Computed properties of Al2S2Se (Immm)

This crystal was derived from Sc2S2Se (Immm; itself a constructed crystal) by replacing Sc by Al.

Our DFT code relaxed the cell in HSE06, with our DFT code's soft PAW datasets, plane waves to 420 eV, Gaussian smearing of 0.02 eV. A copy was also relaxed with r2SCAN (our DFT code) and the machine-learned potential PET-MAD-S 1.6.

Computing times, on virtual CPUs of a shared AMD EPYC server
Method | k-points | One run
HSE06 (our DFT code) | 7×7×7 | 58 s on 2 CPUs
r2SCAN (our DFT code) | 7×7×7 | 32 s on 1 CPU
SCAN (VASP) | 7×7×7 | not given
mTASK (VASP) | 7×7×7 | not given
revM06 (VASP) | 4×4×4 | not given
PET-MAD-S 1.6 | n/a | under 1 s on 1 CPU
One run is the wall time to compute the 5-atom cell from scratch, at fixed geometry with those k-points, plus any analysis of its bands, orbitals and charges, which differs between methods.

The formation energy's elemental references include the S8 molecule.

The crystal is orthorhombic (Immm). Its primitive cell in extended XYZ format, in Å:
5
Lattice="-3.4983 0 0 0 4.86 0 1.7491 -2.43 -5.6369" pbc="T T T"
S 0 2.43 -2.183
S -1.749 0 -3.453
Al -1.749 2.43 -3.781
Al 0 0 -1.856
Se -1.749 0 0

Al has 4 S at 2.37 to 2.45 and 2 Se at 2.55 Å.

Property | HSE06 | r2SCAN | PET-MAD-S 1.6
Band gap (eV) | 1.73 | 1.32 | n/a
Formation energy (eV/atom) | −0.998 | −1.039 | −1.072
Volume per atom (Å³) | 19.17 | 19.27 | 19.29
Bulk modulus (GPa) | n/a | n/a | 74
Harmonic-mean electron mass (m_e) | n/a | 0.506 | n/a
Harmonic-mean hole mass (m_e) | n/a | 0.50 | n/a

In HSE06 the gap is indirect. revM06 typically makes a semiconductor's gap 1.3 eV too wide. The hybrid revM06 in the program VASP disagrees on the band gap, giving 3.29 eV. mTASK in the program VASP disagrees on the band gap, giving 2.43 eV. RPA@r2SCAN in the program VASP has no result, as it didn't converge within the allowed steps.

At 0 K, HSE06 finds no imaginary vibration at the zone centre.